Relaxed structures from a DFT study of these cases:
- the reaction Hf* + 4 F* + Hacac(g) → HfF3(acac)(g) + HF(g) at the added Hf atom (originally bonded to 6 F) on HfF4(100) with one added HfF4 unit
- the reaction Hf* + 4 F* + Sn(acac)2(g) → HfF3(acac)(g) + SnF(acac)(g) at the added Hf atom (originally bonded to 6 F) on HfF4(100) with one added HfF4 unit
- the added Hf atom (originally bonded to 6 F) carrying 1 acac (the surface has 1 F fewer) on HfF4(100) with one added HfF4 unit
- the reaction Hf* + 4 F* → HfF4(g) at the added Hf atom (originally bonded to 6 F) on HfF4(100) with one added HfF4 unit
- the etch reaction HfF4(s) + Hacac(g) → HfF3(acac)(g) + HF(g) of bulk HfF4 (C2/c)
- the reaction Hf(acac)* + 3 F* → HfF3(acac)(g) at the added Hf atom (originally bonded to 6 F) on HfF4(100) with one added HfF4 unit
- the reaction Hf* + F* + Hacac(g) → Hf(acac)* + HF(g) at the added Hf atom (originally bonded to 6 F) on HfF4(100) with one added HfF4 unit
- the reaction Hf* + F* + Sn(acac)2(g) → Hf(acac)* + SnF(acac)(g) at the added Hf atom (originally bonded to 6 F) on HfF4(100) with one added HfF4 unit

They can include metastable forms and reference structures, such as a clean host or a free molecule. Learned potentials proposed many of the starting structures, and made any amorphous part.

A slab (C5F131H7Hf33O2), relaxed in r2SCAN+rVV10 with the first 54 atoms held:
178
Lattice="12.5099 0 0 -3.1301 12.1119 0 0 0 35" pbc="T T F"
F 6.862 3.337 6
F -0.847 4.198 6.009
F -0.958 9.393 6
F 3.844 10.254 6.009
F 12.185 1.041 6.611
F 3.534 3.062 6.595
F 4.365 7.097 6.611
F 8.224 9.118 6.595
F 9.27 5.714 6.898
F 1.45 11.769 6.898
F 7.005 0.626 7.086
F -0.815 6.682 7.086
F 9.272 3.13 7.294
F 1.452 9.186 7.294
Hf 7.364 2.529 7.61
Hf 10.753 4.718 7.566
Hf -0.456 8.585 7.61
Hf 2.933 10.774 7.566
F 1.586 2.205 8.095
F 6.276 8.261 8.095
F 4.196 5.037 8.199
F 8.885 11.093 8.199
F 5.468 2.561 8.308
F 10.158 8.617 8.308
F 11.482 2.902 8.389
F 3.661 8.958 8.389
Hf -0.117 1.059 8.47
Hf 3.429 3.119 8.461
Hf 4.573 7.115 8.47
Hf 8.118 9.175 8.461
F 7.421 4.031 8.985
F -0.319 5.206 9.028
F -0.399 10.087 8.985
F 4.371 11.262 9.028
F 1.973 4.347 9.243
F 6.662 10.404 9.243
F 10.512 0.708 9.254
F 3.602 1.217 9.28
F 8.157 1.512 9.276
F 6.129 6.044 9.302
F 2.691 6.764 9.254
F 8.292 7.274 9.28
F 0.337 7.568 9.277
F -1.691 12.1 9.302
F 9.638 5.04 9.384
F 1.818 11.096 9.384
F 0.243 1.979 10.409
F 4.248 3.604 10.396
Hf 7.881 5.522 10.368
Hf 1.084 5.927 10.354
F 4.932 8.034 10.409
F 8.938 9.661 10.396
Hf 0.06 11.578 10.368
Hf 5.774 11.983 10.354
F 7.156 0.302 11.41
F 6.277 4.609 11.406
F 2.78 5.402 11.42
F -0.666 6.376 11.417
F 0.863 9.959 11.438
F -1.533 10.661 11.417
F 7.47 11.456 11.417
F 4.67 0.382 11.504
F 2.291 0.929 11.516
F 9.444 1.504 11.53
F 8.642 3.914 11.47
F 0.607 4.209 11.457
F 9.353 6.463 11.487
F 6.975 6.981 11.519
F 1.605 7.56 11.524
F 5.304 10.257 11.452
F 0 0.394 12.349
Hf 0.915 2.27 12.325
Hf 4.389 4.429 12.307
Hf 5.603 8.331 12.34
Hf 9.07 10.487 12.322
F 2.781 3.091 12.367
F 4.689 6.449 12.364
F 7.475 9.138 12.376
F 5.18 2.581 12.717
F 11.427 2.574 12.705
F 3.597 8.631 12.711
F 9.866 8.628 12.725
F 10.312 4.754 13.032
Hf 5.971 0.718 13.115
F 7.553 2.074 13.073
Hf 9.435 2.861 13.133
Hf 10.635 6.767 13.097
Hf 1.608 8.938 13.131
F 2.53 10.819 13.102
F -0.256 8.102 13.16
F 0.887 3.612 13.934
F 5.716 4.756 13.914
F -0.263 5.742 13.941
F 5.567 9.673 13.939
F 0.23 10.32 13.864
F -2.144 10.819 13.926
F 4.498 11.868 13.938
F 4.026 0.614 13.953
F 1.616 1.237 14.024
F 3.19 4.889 13.994
F 8.696 6.548 13.97
F 1.925 6.99 13.984
F 6.317 7.278 14.032
F 7.836 10.961 13.988
F 9.733 1.011 14.085
F 8.093 4.141 14.072
F 10.244 3.25 15.027
Hf 1.405 5.279 15.026
F -1.791 7.488 15.033
Hf -0.621 11.762 15.047
F 6.112 1.47 15.057
Hf 7.157 5.678 15.093
F 2.247 9.219 15.055
Hf 6.1 11.311 15.12
F 2.341 3.619 15.994
F 1.192 11.293 15.977
F 5.352 6.058 16.1
F 0.461 6.839 16.064
F 6.91 9.669 16.08
F -0.971 9.961 16.135
F 4.409 10.511 16.131
F -2.406 12.049 16.096
F 8.343 0.757 16.225
F 6.698 3.933 16.227
F -0.101 4.386 16.233
F 8.917 5.202 16.203
F 2.866 1.123 16.442
F 7.527 7.197 16.431
F 2.688 5.98 16.497
F 7.508 12.035 16.479
Hf -0.954 8.062 16.932
Hf 6.899 2.005 16.992
Hf 10.476 4.086 16.979
F 3.638 8.291 16.983
F 9.561 8.529 17.046
F 11.304 2.186 17.145
F 4.864 2.368 17.139
Hf 2.563 10.188 17.092
F 8.764 2.93 17.259
F 10.905 6.122 17.321
F 1.004 8.84 17.296
F 6.196 0.099 17.418
Hf 2.939 2.832 17.743
Hf 12.178 0.416 17.818
Hf 4.189 6.551 17.778
F 1.077 1.946 17.94
Hf 7.587 8.735 17.876
F 4.283 4.529 18.035
F 8.629 10.533 18.149
F 5.952 7.29 18.349
F 0.954 11.043 18.459
F 6.207 9.823 18.61
F 1.961 4.142 18.722
F -1.715 11.731 18.691
F -1.008 8.25 18.809
F 3.211 9.922 18.842
F 6.832 2.251 18.859
F 10.565 4.058 18.859
F 3.357 1.59 19.29
F 3.316 6.772 19.423
F 8.35 7.96 19.431
F 11.419 0.764 19.516
Hf -0.043 11.745 20.057
H 10.273 7.841 20.833
O -0.741 10.087 20.924
F 1.428 12.029 21.197
O 1.646 0.508 21.252
C -1.847 9.779 21.531
C 0.604 0.017 21.824
H 12.029 1.832 21.752
C -2.056 8.336 21.79
C -2.757 10.751 21.932
H -1.141 7.907 22.201
C 12.184 1.001 22.439
H 9.609 8.155 22.449
H 8.854 10.426 22.433
H 11.23 0.555 22.705
H 0.146 1.402 23.34

A slab (C5F131H7Hf33O2), relaxed in r2SCAN+rVV10 with the first 54 atoms held:
178
Lattice="12.5099 0 0 -3.1301 12.1119 0 0 0 35" pbc="T T F"
F 6.862 3.337 6
F -0.847 4.198 6.009
F -0.958 9.393 6
F 3.844 10.254 6.009
F 12.185 1.041 6.611
F 3.534 3.062 6.595
F 4.365 7.097 6.611
F 8.224 9.118 6.595
F 9.27 5.714 6.898
F 1.45 11.769 6.898
F 7.005 0.626 7.086
F -0.815 6.682 7.086
F 9.272 3.13 7.294
F 1.452 9.186 7.294
Hf 7.364 2.529 7.61
Hf 10.753 4.718 7.566
Hf -0.456 8.585 7.61
Hf 2.933 10.774 7.566
F 1.586 2.205 8.095
F 6.276 8.261 8.095
F 4.196 5.037 8.199
F 8.885 11.093 8.199
F 5.468 2.561 8.308
F 10.158 8.617 8.308
F 11.482 2.902 8.389
F 3.661 8.958 8.389
Hf -0.117 1.059 8.47
Hf 3.429 3.119 8.461
Hf 4.573 7.115 8.47
Hf 8.118 9.175 8.461
F 7.421 4.031 8.985
F -0.319 5.206 9.028
F -0.399 10.087 8.985
F 4.371 11.262 9.028
F 1.973 4.347 9.243
F 6.662 10.404 9.243
F 10.512 0.708 9.254
F 3.602 1.217 9.28
F 8.157 1.512 9.276
F 6.129 6.044 9.302
F 2.691 6.764 9.254
F 8.292 7.274 9.28
F 0.337 7.568 9.277
F -1.691 12.1 9.302
F 9.638 5.04 9.384
F 1.818 11.096 9.384
F 0.243 1.979 10.409
F 4.248 3.604 10.396
Hf 7.881 5.522 10.368
Hf 1.084 5.927 10.354
F 4.932 8.034 10.409
F 8.938 9.661 10.396
Hf 0.06 11.578 10.368
Hf 5.774 11.983 10.354
F 7.174 0.325 11.423
F 6.288 4.593 11.42
F 2.771 5.389 11.432
F -0.662 6.386 11.409
F 0.858 9.924 11.393
F 5.283 10.253 11.448
F -1.521 10.653 11.415
F 7.442 11.44 11.424
F 4.665 0.389 11.5
F 2.288 0.933 11.509
F 9.457 1.52 11.511
F 8.679 3.911 11.455
F 0.609 4.203 11.474
F 9.35 6.428 11.523
F 6.974 6.971 11.521
F 1.628 7.554 11.53
F -0.022 0.387 12.286
Hf 0.913 2.269 12.335
Hf 4.386 4.421 12.317
F 4.694 6.434 12.337
Hf 5.607 8.328 12.331
Hf 9.07 10.48 12.299
F 2.793 3.077 12.389
F 7.475 9.126 12.35
F 5.196 2.574 12.729
F 3.615 8.597 12.739
F 9.864 8.624 12.726
F 11.438 2.583 12.767
F 2.581 10.796 12.959
Hf 5.971 0.704 13.122
F 7.564 2.051 13.124
Hf 9.423 2.866 13.122
F 10.332 4.76 13.138
Hf 10.656 6.777 13.137
F -0.259 8.145 13.137
Hf 1.619 8.945 13.086
F -0.137 5.761 13.835
F 0.319 10.357 13.825
F 8.038 4.217 13.945
F 5.658 4.766 13.946
F 5.592 9.682 13.926
F -2.153 10.825 13.897
F 4.067 0.554 13.971
F 9.732 0.944 13.998
F 1.553 1.156 13.982
F 0.968 3.573 14.005
F 3.159 4.908 14.027
F 8.688 6.603 13.997
F 6.28 7.282 14.039
F 7.87 10.927 13.969
F 4.445 11.83 14.02
F 1.919 7.115 14.08
F 2.42 9.411 15.032
Hf -0.662 11.707 15.035
F 6.116 1.439 15.083
F 10.046 3.159 15.059
Hf 1.406 5.3 15.074
Hf 7.153 5.689 15.079
F -1.734 7.408 15.06
Hf 6.151 11.307 15.097
F -0.936 9.778 15.84
F 2.833 1.317 16.112
F -0.243 4.379 16.082
F 0.428 6.741 16.146
F 6.978 9.679 16.07
F 8.419 0.766 16.223
F 6.706 3.876 16.172
F 8.828 5.149 16.176
F 5.388 6.043 16.169
F 4.518 10.444 16.191
F 1.069 11.313 16.163
F -2.255 11.901 16.323
F 2.208 3.869 16.398
F 2.797 6.29 16.383
F 7.54 7.223 16.436
F 7.606 12.049 16.371
Hf 2.582 10.205 16.949
Hf 6.957 1.993 16.982
Hf 10.438 4.097 16.972
F 11.29 2.204 17.07
Hf -0.911 8.055 17.087
F 1.101 8.835 17.077
F 4.922 2.339 17.162
F 10.746 6.104 17.241
F 9.605 8.454 17.245
F 6.283 0.033 17.353
F 8.748 2.947 17.378
F 3.617 8.507 17.575
Hf 3.019 2.563 17.821
Hf 4.192 6.524 17.818
Hf 12.101 0.473 17.88
F 1.042 2.008 17.874
Hf 7.581 8.742 17.898
F 4.091 4.523 17.982
F 8.574 10.555 18.143
F -0.926 9.791 18.305
F 5.961 7.247 18.38
F 3.394 0.688 18.536
F 6.118 9.794 18.549
F 1.71 10.619 18.726
F 10.698 4.051 18.834
F -0.309 7.387 18.766
F 6.831 2.119 18.857
F -2.021 11.997 19.115
F 10.973 0.802 19.345
F 3.359 6.573 19.506
F 8.259 8.069 19.538
F 2.714 3.08 19.606
Hf -0.211 11.055 19.822
H 1.159 6.696 20.729
O 0.613 9.382 20.677
F 3.671 0.099 21.117
O -1.729 10.484 21.066
C 0.178 8.417 21.407
C 1.125 7.298 21.64
H 8.412 9.409 21.646
H 2.131 7.684 21.8
C -1.998 9.449 21.785
C -1.105 8.4 21.953
C 9.172 9.454 22.43
H 0.817 6.665 22.468
H -1.399 7.556 22.558
H 9.031 10.397 22.962
H 9.038 8.614 23.106

A slab (C5F131H7Hf33O2), relaxed in r2SCAN+rVV10 with the first 54 atoms held:
178
Lattice="12.5099 0 0 -3.1301 12.1119 0 0 0 35" pbc="T T F"
F 6.862 3.337 6
F -0.847 4.198 6.009
F -0.958 9.393 6
F 3.844 10.254 6.009
F 12.185 1.041 6.611
F 3.534 3.062 6.595
F 4.365 7.097 6.611
F 8.224 9.118 6.595
F 9.27 5.714 6.898
F 1.45 11.769 6.898
F 7.005 0.626 7.086
F -0.815 6.682 7.086
F 9.272 3.13 7.294
F 1.452 9.186 7.294
Hf 7.364 2.529 7.61
Hf 10.753 4.718 7.566
Hf -0.456 8.585 7.61
Hf 2.933 10.774 7.566
F 1.586 2.205 8.095
F 6.276 8.261 8.095
F 4.196 5.037 8.199
F 8.885 11.093 8.199
F 5.468 2.561 8.308
F 10.158 8.617 8.308
F 11.482 2.902 8.389
F 3.661 8.958 8.389
Hf -0.117 1.059 8.47
Hf 3.429 3.119 8.461
Hf 4.573 7.115 8.47
Hf 8.118 9.175 8.461
F 7.421 4.031 8.985
F -0.319 5.206 9.028
F -0.399 10.087 8.985
F 4.371 11.262 9.028
F 1.973 4.347 9.243
F 6.662 10.404 9.243
F 10.512 0.708 9.254
F 3.602 1.217 9.28
F 8.157 1.512 9.276
F 6.129 6.044 9.302
F 2.691 6.764 9.254
F 8.292 7.274 9.28
F 0.337 7.568 9.277
F -1.691 12.1 9.302
F 9.638 5.04 9.384
F 1.818 11.096 9.384
F 0.243 1.979 10.409
F 4.248 3.604 10.396
Hf 7.881 5.522 10.368
Hf 1.084 5.927 10.354
F 4.932 8.034 10.409
F 8.938 9.661 10.396
Hf 0.06 11.578 10.368
Hf 5.774 11.983 10.354
F 7.157 0.309 11.406
F 6.273 4.61 11.404
F 2.777 5.401 11.427
F -0.667 6.378 11.412
F 0.868 9.957 11.434
F -1.531 10.659 11.415
F 7.465 11.454 11.421
F 4.672 0.381 11.5
F 2.29 0.929 11.514
F 9.446 1.509 11.527
F 8.64 3.916 11.473
F 0.606 4.211 11.467
F 9.353 6.462 11.487
F 6.973 6.978 11.518
F 1.604 7.559 11.522
F 5.299 10.257 11.45
F -0.004 0.393 12.342
Hf 0.915 2.27 12.326
Hf 4.386 4.428 12.311
Hf 5.602 8.331 12.337
Hf 9.071 10.485 12.32
F 2.779 3.091 12.364
F 4.683 6.449 12.372
F 7.475 9.135 12.37
F 5.181 2.582 12.712
F 11.432 2.579 12.717
F 3.597 8.631 12.707
F 9.869 8.625 12.722
F 10.313 4.753 13.034
Hf 5.97 0.72 13.112
F 7.553 2.079 13.078
Hf 9.436 2.862 13.136
Hf 10.64 6.764 13.095
Hf 1.61 8.936 13.13
F 2.534 10.819 13.102
F -0.253 8.098 13.164
F 0.233 10.323 13.847
F 4.026 0.617 13.938
F 5.72 4.755 13.909
F -0.252 5.732 13.928
F 5.567 9.672 13.934
F -2.143 10.816 13.918
F 4.504 11.874 13.921
F 1.613 1.229 14.01
F 0.905 3.595 13.966
F 3.192 4.855 14.027
F 8.698 6.553 13.966
F 1.93 6.978 13.982
F 6.32 7.281 14.026
F 7.837 10.948 13.99
F 9.744 1.008 14.07
F 8.094 4.15 14.07
F 10.221 3.253 15.038
Hf 1.404 5.275 15.041
F -1.786 7.48 15.034
Hf -0.616 11.766 15.036
F 6.107 1.472 15.057
Hf 7.159 5.683 15.084
F 2.245 9.212 15.052
Hf 6.095 11.315 15.105
F 1.198 11.291 15.964
F 5.346 6.058 16.075
F 0.435 6.836 16.062
F 6.878 9.679 16.1
F -0.955 9.956 16.109
F 4.404 10.533 16.107
F -2.403 12.042 16.086
F 8.353 0.783 16.204
F 2.279 3.679 16.157
F 6.703 3.941 16.227
F -0.148 4.415 16.235
F 8.929 5.236 16.205
F 2.872 1.139 16.394
F 7.51 7.203 16.421
F 2.676 6.047 16.483
F 7.502 12.047 16.454
Hf -0.965 8.082 16.929
Hf 6.904 2.006 16.994
Hf 10.459 4.109 16.995
F 3.688 8.31 16.955
F 9.547 8.535 16.995
F 11.258 2.2 17.149
Hf 2.571 10.184 17.09
F 4.879 2.363 17.176
F 8.754 2.957 17.277
F 1.026 8.808 17.294
F 6.216 0.098 17.407
F 10.905 6.174 17.404
Hf 4.202 6.559 17.747
Hf 12.151 0.434 17.791
Hf 2.963 2.744 17.833
F 1.044 1.961 17.885
Hf 7.597 8.734 17.872
F 4.222 4.544 17.988
F 8.62 10.538 18.115
F 5.963 7.271 18.355
F 1.023 11.022 18.432
F -1.721 11.728 18.619
F 6.235 9.796 18.673
F -1.05 8.56 18.773
F 3.276 9.916 18.82
F 6.852 2.23 18.865
F 10.575 4.079 18.87
F 2.145 3.853 19.14
F 3.333 1.295 19.167
F 3.268 6.777 19.37
F 8.396 7.942 19.401
F 11.456 0.756 19.511
Hf -0.198 11.388 19.996
O 0.656 9.698 20.72
H 1.511 7.16 20.857
O -1.826 10.607 20.928
H 8.407 9.333 21.399
F 3.458 0.26 21.514
C 0.256 8.734 21.477
C -2.035 9.584 21.687
C 1.27 7.694 21.779
C -1.045 8.65 21.972
H 2.198 8.171 22.1
C 9.099 9.467 22.233
H 0.924 6.985 22.526
H -1.3 7.809 22.598
H 8.827 10.401 22.729
H 8.999 8.631 22.919

A slab (C5F131H7Hf33O2), relaxed in r2SCAN+rVV10 with the first 54 atoms held:
178
Lattice="12.5099 0 0 -3.1301 12.1119 0 0 0 35" pbc="T T F"
F 6.862 3.337 6
F -0.847 4.198 6.009
F -0.958 9.393 6
F 3.844 10.254 6.009
F 12.185 1.041 6.611
F 3.534 3.062 6.595
F 4.365 7.097 6.611
F 8.224 9.118 6.595
F 9.27 5.714 6.898
F 1.45 11.769 6.898
F 7.005 0.626 7.086
F -0.815 6.682 7.086
F 9.272 3.13 7.294
F 1.452 9.186 7.294
Hf 7.364 2.529 7.61
Hf 10.753 4.718 7.566
Hf -0.456 8.585 7.61
Hf 2.933 10.774 7.566
F 1.586 2.205 8.095
F 6.276 8.261 8.095
F 4.196 5.037 8.199
F 8.885 11.093 8.199
F 5.468 2.561 8.308
F 10.158 8.617 8.308
F 11.482 2.902 8.389
F 3.661 8.958 8.389
Hf -0.117 1.059 8.47
Hf 3.429 3.119 8.461
Hf 4.573 7.115 8.47
Hf 8.118 9.175 8.461
F 7.421 4.031 8.985
F -0.319 5.206 9.028
F -0.399 10.087 8.985
F 4.371 11.262 9.028
F 1.973 4.347 9.243
F 6.662 10.404 9.243
F 10.512 0.708 9.254
F 3.602 1.217 9.28
F 8.157 1.512 9.276
F 6.129 6.044 9.302
F 2.691 6.764 9.254
F 8.292 7.274 9.28
F 0.337 7.568 9.277
F -1.691 12.1 9.302
F 9.638 5.04 9.384
F 1.818 11.096 9.384
F 0.243 1.979 10.409
F 4.248 3.604 10.396
Hf 7.881 5.522 10.368
Hf 1.084 5.927 10.354
F 4.932 8.034 10.409
F 8.938 9.661 10.396
Hf 0.06 11.578 10.368
Hf 5.774 11.983 10.354
F 7.151 0.334 11.384
F 6.287 4.586 11.411
F 2.772 5.388 11.429
F -0.671 6.411 11.404
F 0.881 9.913 11.363
F -1.526 10.656 11.428
F 7.454 11.443 11.421
F 4.644 0.381 11.53
F 2.28 0.931 11.502
F 9.456 1.51 11.52
F 8.677 3.916 11.453
F 0.604 4.209 11.475
F 9.349 6.452 11.506
F 6.966 6.962 11.525
F 1.606 7.541 11.545
F 5.285 10.261 11.455
F -0.024 0.392 12.322
Hf 0.915 2.26 12.334
Hf 4.387 4.419 12.308
F 4.685 6.433 12.343
Hf 5.598 8.327 12.334
F 7.473 9.121 12.344
Hf 9.07 10.482 12.313
F 2.783 3.079 12.369
F 5.175 2.57 12.733
F 11.435 2.592 12.737
F 3.604 8.605 12.735
F 9.868 8.634 12.751
F 2.603 10.809 12.988
Hf 5.987 0.715 13.111
F 7.555 2.089 13.065
Hf 9.43 2.873 13.116
F 10.324 4.769 13.095
Hf 10.648 6.779 13.12
Hf 1.607 8.965 13.102
F -0.262 8.152 13.209
F 0.264 10.477 13.654
F -0.154 5.75 13.803
F 5.687 4.754 13.919
F 5.591 9.666 13.936
F 4.533 11.879 13.895
F 9.747 1.005 14.042
F 1.616 1.151 13.986
F 0.936 3.553 13.997
F 8.066 4.195 13.99
F 3.171 4.858 14.026
F 8.667 6.591 13.959
F 1.951 7.062 14.035
F 6.27 7.274 14.035
F -2.196 10.841 13.954
F 7.83 10.914 13.965
F 4.141 0.58 14.066
F 10.11 3.229 15.046
Hf 1.395 5.299 15.016
F 2.198 9.397 15.02
Hf -0.604 11.693 15.04
F 6.2 1.446 15.08
Hf 7.153 5.686 15.067
F -1.779 7.312 15.082
Hf 6.119 11.318 15.08
F -0.816 9.619 15.653
F 4.4 10.564 16.035
F -0.236 4.441 16.111
F 5.383 5.98 16.124
F 0.43 6.814 16.074
F 2.858 1.306 16.165
F 6.729 3.871 16.182
F 8.853 5.214 16.201
F 6.838 9.734 16.19
F 8.437 0.74 16.279
F 2.15 3.773 16.315
F 0.983 11.252 16.28
F 7.667 12.073 16.282
F 2.7 6.096 16.403
F 7.507 7.249 16.396
F -2.158 11.82 16.4
F 3.765 8.279 16.722
Hf 6.953 1.977 17.004
Hf 10.427 4.125 16.955
Hf -0.893 8.086 17.015
F 11.3 2.238 17.051
F 9.627 8.457 17.136
Hf 2.653 10.147 17.087
F 4.915 2.375 17.211
F 8.761 2.946 17.328
F 10.821 6.13 17.338
F 1.158 8.772 17.266
F 6.197 0.07 17.391
Hf 4.183 6.601 17.699
Hf 12.066 0.475 17.812
Hf 2.995 2.655 17.78
F 1.035 1.935 17.881
Hf 7.626 8.725 17.914
F 4.051 4.58 17.984
F -1.006 9.958 18.045
F 8.651 10.546 18.057
F 5.939 7.308 18.342
F 3.291 0.834 18.687
F 3.643 9.765 18.651
F 10.614 4.04 18.836
F 6.365 9.787 18.842
F 1.395 10.699 18.847
F 6.863 2.167 18.878
H 0.508 5.24 18.864
O -0.378 7.585 18.925
F 10.889 0.762 19.245
F 3.152 6.882 19.257
F -2.191 11.987 19.316
F 8.432 7.888 19.42
F 2.523 3.262 19.516
Hf -0.368 11.142 19.643
C 0.393 5.559 19.898
C -0.316 6.863 19.974
H 1.391 5.687 20.326
H -0.121 4.789 20.468
O -1.039 9.571 20.664
C -0.868 7.293 21.192
F 0.212 11.931 21.265
C -1.28 8.586 21.464
H -0.959 6.561 21.981
H 9.511 9.303 22.435
C -2.008 8.934 22.713
H -1.494 9.75 23.225
H 10.391 8.081 23.377

A molecule (C5F3H7HfO2), relaxed in r2SCAN+rVV10:
18
C5F3H7HfO2
Hf 2.438 -0.258 0.566
F 2.792 0.57 2.236
F 2.915 -2.093 0.49
F 3.878 0.476 -0.453
O 1.194 0.614 -0.853
C -0.074 0.695 -1.068
C -0.462 1.473 -2.28
C -1.033 0.112 -0.248
C -0.7 -0.623 0.898
C -1.762 -1.231 1.754
O 0.502 -0.809 1.271
H -1.539 1.519 -2.417
H 0.002 1.019 -3.158
H -0.056 2.483 -2.201
H -2.074 0.231 -0.505
H -1.686 -0.814 2.76
H -1.575 -2.303 1.844
H -2.762 -1.062 1.363
